Relaxed structures: Fm-3m TiC(100) on P21/m Ta2Se3(10-1)

14 cells of TiC(100) on 4 of Ta2Se3(10-1), with [01-3] along [010]; the film is strained by +4.2% and −0.9% in the plane and −0.6% along its normal. The learned potential PET-MAD placed the film on the substrate, for up to three pairs of terminations. DFT then relaxed up to 6 Å on each side of the interface, with the rest of the substrate held and the rest of the film rigid, and the same atoms of each slab alone.

The interface (84 C, 48 Se, 32 Ta and 84 Ti atoms), relaxed in r2SCAN+rVV10:
248
Lattice="-6.8299 0 0 -3.415 -19.824 0 0 0 36" pbc="T T F"
Se -7.679 -13.415 6.537
Se -4.264 -13.415 6.537
Se -4.264 -3.503 6.537
Se -0.85 -3.503 6.537
Se -5.971 -10.182 6.668
Se -2.556 -10.182 6.668
Se -5.971 -0.27 6.668
Se -2.556 -0.27 6.668
Se -9.386 -16.405 6.963
Se -5.971 -16.405 6.963
Se -5.971 -6.493 6.963
Se -2.556 -6.493 6.963
Ta -7.678 -18.239 7.484
Ta -4.263 -18.239 7.484
Ta -7.678 -8.327 7.484
Ta -4.263 -8.327 7.484
Ta -7.682 -11.532 8.251
Ta -4.267 -11.532 8.251
Ta -4.267 -1.62 8.251
Ta -0.852 -1.62 8.251
Ta -5.974 -14.016 8.362
Ta -2.559 -14.016 8.362
Ta -5.974 -4.104 8.362
Ta -2.559 -4.104 8.362
Ta -9.387 -17.208 9.501
Ta -5.973 -17.208 9.501
Ta -5.973 -7.296 9.501
Ta -2.558 -7.296 9.501
Se -7.679 -19.124 9.828
Se -4.264 -19.124 9.828
Se -7.679 -9.212 9.828
Se -4.264 -9.212 9.828
Se -5.974 -12.122 10.036
Se -2.559 -12.122 10.036
Se -5.974 -2.21 10.036
Se -2.559 -2.21 10.036
Se -7.679 -15.221 10.137
Se -4.264 -15.221 10.137
Se -7.679 -5.309 10.137
Se -4.264 -5.309 10.137
Se -9.369 -17.322 12.43
Se -2.565 -7.394 12.394
Se -5.957 -17.352 12.532
Se -5.975 -7.427 12.502
Se -7.727 -10.556 12.585
Se -4.193 -0.652 12.635
Se -0.809 -0.65 12.636
Se -4.332 -10.561 12.655
Se -5.989 -13.52 12.837
Se -2.567 -13.495 12.849
Se -5.955 -3.613 12.887
Se -2.528 -3.604 12.856
Ta -7.693 -15.388 13.208
Ta -4.262 -15.382 13.218
Ta -7.673 -5.483 13.236
Ta -4.238 -5.473 13.217
Ta -7.948 -8.644 14.236
Ta -4.076 -8.585 14.227
Ta -7.856 -18.557 14.28
Ta -3.971 -18.559 14.284
Ta -6.093 -11.241 14.401
Ta -2.573 -11.17 14.4
Ta -5.911 -1.304 14.398
Ta -2.497 -1.335 14.424
Ta -5.971 -14.393 15.225
Ta -2.567 -14.377 15.245
Ta -5.99 -4.52 15.284
Ta -2.535 -4.458 15.263
Se -7.693 -16.233 15.707
Se -4.243 -16.238 15.73
Se -7.713 -6.362 15.736
Se -4.241 -6.324 15.691
Se -5.898 -19.173 15.948
Se -6.029 -9.242 15.882
Se -7.738 -12.501 16.02
Se -4.331 -12.42 16.01
Se -4.211 -2.556 15.998
Se -0.784 -2.592 16.044
Se -9.32 -19.379 16.195
Se -2.627 -9.37 16.166
C -6.518 -5.316 18.795
C -2.419 -3.928 18.791
C -7.069 -19.475 18.883
Ti -5.001 -18.781 18.937
C -9.74 -18.025 18.887
C -5.595 -16.64 18.874
Ti -3.505 -15.942 18.947
C -8.245 -15.22 18.861
C -4.089 -13.848 18.87
C -6.732 -12.416 18.901
Ti -4.681 -11.727 18.933
C -2.586 -11.018 18.888
C -5.275 -9.596 18.866
Ti -3.21 -8.885 18.923
C -7.96 -8.166 18.875
Ti -5.907 -7.465 18.946
C -3.835 -6.763 18.851
Ti -1.773 -6.047 18.916
Ti -4.469 -4.628 18.931
Ti -7.16 -3.176 18.889
C -5.121 -2.466 18.875
Ti -3.047 -1.772 18.943
C -0.975 -1.04 18.873
Ti -5.713 -0.327 18.935
Ti -7.653 -17.333 18.965
Ti -6.167 -14.536 19.006
Ti -8.82 -13.111 18.956
Ti -7.354 -10.285 18.974
Ti -7.047 -19.481 21.043
C -4.972 -18.773 21.008
Ti -9.725 -18.062 21.041
C -7.648 -17.355 21.015
C -3.493 -15.943 21.015
C -6.168 -14.53 21.028
C -8.846 -13.117 21.017
C -4.688 -11.7 21.015
Ti -2.625 -10.993 21.039
C -7.37 -10.281 21.012
Ti -5.293 -9.577 21.045
C -3.228 -8.87 21.005
Ti -7.989 -8.154 21.031
C -5.914 -7.446 20.995
Ti -3.846 -6.747 21.025
C -1.773 -6.027 20.98
Ti -6.537 -5.314 21.018
C -4.468 -4.617 20.985
Ti -2.391 -3.911 21.013
C -7.162 -3.2 20.983
Ti -5.092 -2.492 21.027
C -3.018 -1.79 20.992
Ti -0.942 -1.076 21.024
C -5.703 -0.36 21.01
Ti -5.569 -16.661 21.05
Ti -8.253 -15.233 21.055
Ti -4.084 -13.823 21.052
Ti -6.762 -12.402 21.055
C -7.994 -8.153 23.15
C -3.849 -6.737 23.145
C -6.537 -5.323 23.139
C -2.394 -3.909 23.139
C -5.08 -2.493 23.146
C -0.936 -1.079 23.149
C -7.032 -19.487 23.153
Ti -4.959 -18.782 23.166
C -9.715 -18.069 23.157
Ti -7.64 -17.36 23.171
C -5.566 -16.653 23.158
Ti -3.491 -15.947 23.168
C -8.245 -15.237 23.158
Ti -6.17 -14.531 23.176
C -4.095 -13.819 23.158
Ti -8.848 -13.108 23.171
C -6.776 -12.403 23.159
Ti -4.7 -11.696 23.169
C -2.625 -10.986 23.157
Ti -7.385 -10.276 23.17
C -5.309 -9.569 23.151
Ti -3.235 -8.861 23.164
Ti -5.923 -7.443 23.161
Ti -1.778 -6.029 23.158
Ti -4.463 -4.617 23.157
Ti -7.152 -3.201 23.157
Ti -3.006 -1.788 23.162
Ti -5.692 -0.37 23.164
Ti -7.025 -19.483 25.303
C -4.951 -18.777 25.31
Ti -9.709 -18.067 25.303
C -7.634 -17.361 25.31
Ti -5.562 -16.651 25.303
C -3.487 -15.945 25.31
Ti -8.245 -15.235 25.303
C -6.17 -14.529 25.31
Ti -4.098 -13.819 25.303
C -8.854 -13.113 25.31
Ti -6.781 -12.403 25.303
C -4.707 -11.697 25.31
Ti -2.635 -10.987 25.303
C -7.39 -10.281 25.31
Ti -5.318 -9.571 25.303
C -3.243 -8.865 25.31
Ti -8.001 -8.155 25.303
C -5.926 -7.449 25.31
Ti -3.854 -6.739 25.303
C -1.78 -6.033 25.31
Ti -6.537 -5.323 25.303
C -4.463 -4.617 25.31
Ti -2.391 -3.907 25.303
C -7.146 -3.201 25.31
Ti -5.074 -2.491 25.303
C -2.999 -1.785 25.31
Ti -0.927 -1.075 25.303
C -5.682 -0.369 25.31
C -7.026 -19.484 27.448
Ti -4.952 -18.775 27.434
C -9.71 -18.068 27.448
Ti -7.635 -17.359 27.434
C -5.563 -16.652 27.448
Ti -3.488 -15.943 27.434
C -8.246 -15.236 27.448
Ti -6.171 -14.527 27.434
C -4.099 -13.82 27.448
Ti -8.855 -13.111 27.434
C -6.782 -12.404 27.448
Ti -4.708 -11.695 27.434
C -2.636 -10.988 27.448
Ti -7.391 -10.279 27.434
C -5.319 -9.572 27.448
Ti -3.244 -8.863 27.434
C -8.002 -8.156 27.448
Ti -5.928 -7.447 27.434
C -3.855 -6.74 27.448
Ti -1.781 -6.031 27.434
C -6.538 -5.324 27.448
Ti -4.464 -4.615 27.434
C -2.392 -3.908 27.448
Ti -7.147 -3.199 27.434
C -5.075 -2.492 27.448
Ti -3 -1.783 27.434
C -0.928 -1.076 27.448
Ti -5.684 -0.367 27.434
Ti -7.026 -19.483 29.505
Ti -9.709 -18.067 29.505
Ti -5.562 -16.651 29.505
Ti -8.245 -15.235 29.505
Ti -4.098 -13.819 29.505
Ti -6.782 -12.403 29.505
Ti -2.635 -10.987 29.505
Ti -5.318 -9.571 29.505
Ti -8.001 -8.155 29.505
Ti -3.855 -6.739 29.505
Ti -6.538 -5.323 29.505
Ti -2.391 -3.907 29.505
Ti -5.074 -2.491 29.505
Ti -0.928 -1.075 29.505
C -4.952 -18.775 29.6
C -7.635 -17.359 29.6
C -3.488 -15.943 29.6
C -6.171 -14.527 29.6
C -8.854 -13.111 29.6
C -4.708 -11.695 29.6
C -7.391 -10.279 29.6
C -3.244 -8.863 29.6
C -5.927 -7.447 29.6
C -1.78 -6.031 29.6
C -4.464 -4.615 29.6
C -7.147 -3.199 29.6
C -3 -1.783 29.6
C -5.683 -0.367 29.6

The strained slab of Fm-3m TiC(100) alone (84 C and 84 Ti atoms), relaxed in r2SCAN+rVV10:
168
Lattice="-6.8299 0 0 -3.415 -19.824 0 0 0 24" pbc="T T F"
C -7.015 -19.493 6.623
C -9.698 -18.076 6.623
C -5.551 -16.66 6.623
C -8.234 -15.245 6.623
C -4.088 -13.829 6.623
C -6.771 -12.413 6.623
C -2.624 -10.997 6.623
C -5.307 -9.581 6.623
C -7.99 -8.165 6.623
C -3.843 -6.749 6.623
C -6.527 -5.332 6.623
C -2.38 -3.917 6.623
C -5.063 -2.501 6.623
C -0.916 -1.085 6.623
Ti -4.941 -18.785 6.724
Ti -7.624 -17.369 6.724
Ti -3.478 -15.953 6.724
Ti -6.161 -14.537 6.724
Ti -8.844 -13.121 6.724
Ti -4.697 -11.705 6.724
Ti -7.38 -10.289 6.724
Ti -3.234 -8.873 6.724
Ti -5.917 -7.457 6.724
Ti -1.77 -6.041 6.724
Ti -4.453 -4.625 6.724
Ti -7.136 -3.209 6.724
Ti -2.99 -1.793 6.724
Ti -5.673 -0.377 6.724
Ti -7.015 -19.493 8.805
C -4.941 -18.785 8.776
Ti -9.698 -18.077 8.805
C -7.624 -17.369 8.776
Ti -5.551 -16.661 8.805
C -3.477 -15.953 8.776
Ti -8.234 -15.245 8.805
C -6.161 -14.537 8.776
Ti -4.087 -13.829 8.805
C -8.844 -13.121 8.776
Ti -6.771 -12.413 8.805
C -4.697 -11.705 8.776
Ti -2.624 -10.997 8.805
C -7.38 -10.289 8.776
Ti -5.307 -9.581 8.805
C -3.234 -8.873 8.776
Ti -7.99 -8.165 8.805
C -5.917 -7.457 8.776
Ti -3.843 -6.749 8.805
C -1.77 -6.041 8.776
Ti -6.527 -5.333 8.805
C -4.453 -4.625 8.776
Ti -2.38 -3.917 8.805
C -7.136 -3.209 8.776
Ti -5.063 -2.501 8.805
C -2.99 -1.793 8.776
Ti -0.916 -1.085 8.805
C -5.673 -0.377 8.776
C -7.014 -19.493 10.918
Ti -4.941 -18.785 10.935
C -9.697 -18.077 10.918
Ti -7.624 -17.369 10.935
C -5.551 -16.661 10.918
Ti -3.477 -15.953 10.935
C -8.234 -15.245 10.918
Ti -6.16 -14.537 10.935
C -4.087 -13.829 10.918
Ti -8.844 -13.121 10.935
C -6.77 -12.413 10.918
Ti -4.697 -11.705 10.935
C -2.624 -10.997 10.918
Ti -7.38 -10.289 10.935
C -5.307 -9.581 10.918
Ti -3.233 -8.873 10.935
C -7.99 -8.165 10.918
Ti -5.917 -7.457 10.935
C -3.843 -6.749 10.918
Ti -1.77 -6.041 10.935
C -6.526 -5.333 10.918
Ti -4.453 -4.625 10.935
C -2.38 -3.917 10.918
Ti -7.136 -3.209 10.935
C -5.063 -2.501 10.918
Ti -2.989 -1.793 10.935
C -0.916 -1.085 10.918
Ti -5.673 -0.377 10.935
Ti -7.014 -19.492 13.071
C -4.94 -18.787 13.078
Ti -9.698 -18.076 13.071
C -7.623 -17.371 13.078
Ti -5.551 -16.66 13.071
C -3.476 -15.955 13.078
Ti -8.234 -15.245 13.071
C -6.159 -14.539 13.078
Ti -4.087 -13.829 13.071
C -8.843 -13.123 13.078
Ti -6.771 -12.413 13.071
C -4.696 -11.707 13.078
Ti -2.624 -10.996 13.071
C -7.379 -10.291 13.078
Ti -5.307 -9.581 13.071
C -3.232 -8.875 13.078
Ti -7.99 -8.165 13.071
C -5.915 -7.459 13.078
Ti -3.843 -6.749 13.071
C -1.769 -6.043 13.078
Ti -6.527 -5.332 13.071
C -4.452 -4.627 13.078
Ti -2.38 -3.917 13.071
C -7.135 -3.211 13.078
Ti -5.063 -2.501 13.071
C -2.988 -1.795 13.078
Ti -0.916 -1.085 13.071
C -5.671 -0.379 13.078
C -7.015 -19.494 15.216
Ti -4.941 -18.784 15.202
C -9.699 -18.078 15.216
Ti -7.624 -17.368 15.202
C -5.552 -16.662 15.216
Ti -3.477 -15.952 15.202
C -8.235 -15.246 15.216
Ti -6.161 -14.536 15.202
C -4.088 -13.83 15.216
Ti -8.844 -13.12 15.202
C -6.771 -12.414 15.216
Ti -4.697 -11.704 15.202
C -2.625 -10.998 15.216
Ti -7.38 -10.288 15.202
C -5.308 -9.582 15.216
Ti -3.233 -8.872 15.202
C -7.991 -8.166 15.216
Ti -5.917 -7.456 15.202
C -3.844 -6.75 15.216
Ti -1.77 -6.04 15.202
C -6.528 -5.334 15.216
Ti -4.453 -4.624 15.202
C -2.381 -3.918 15.216
Ti -7.136 -3.208 15.202
C -5.064 -2.502 15.216
Ti -2.99 -1.792 15.202
C -0.917 -1.086 15.216
Ti -5.673 -0.376 15.202
Ti -7.015 -19.493 17.274
Ti -9.698 -18.077 17.274
Ti -5.551 -16.661 17.274
Ti -8.234 -15.245 17.274
Ti -4.088 -13.829 17.274
Ti -6.771 -12.413 17.274
Ti -2.624 -10.997 17.274
Ti -5.307 -9.581 17.274
Ti -7.99 -8.165 17.274
Ti -3.844 -6.749 17.274
Ti -6.527 -5.333 17.274
Ti -2.38 -3.917 17.274
Ti -5.063 -2.501 17.274
Ti -0.917 -1.085 17.274
C -4.941 -18.785 17.368
C -7.624 -17.369 17.368
C -3.477 -15.953 17.368
C -6.16 -14.537 17.368
C -8.844 -13.121 17.368
C -4.697 -11.705 17.368
C -7.38 -10.289 17.368
C -3.233 -8.873 17.368
C -5.916 -7.457 17.368
C -1.77 -6.041 17.368
C -4.453 -4.625 17.368
C -7.136 -3.209 17.368
C -2.989 -1.793 17.368
C -5.672 -0.377 17.368
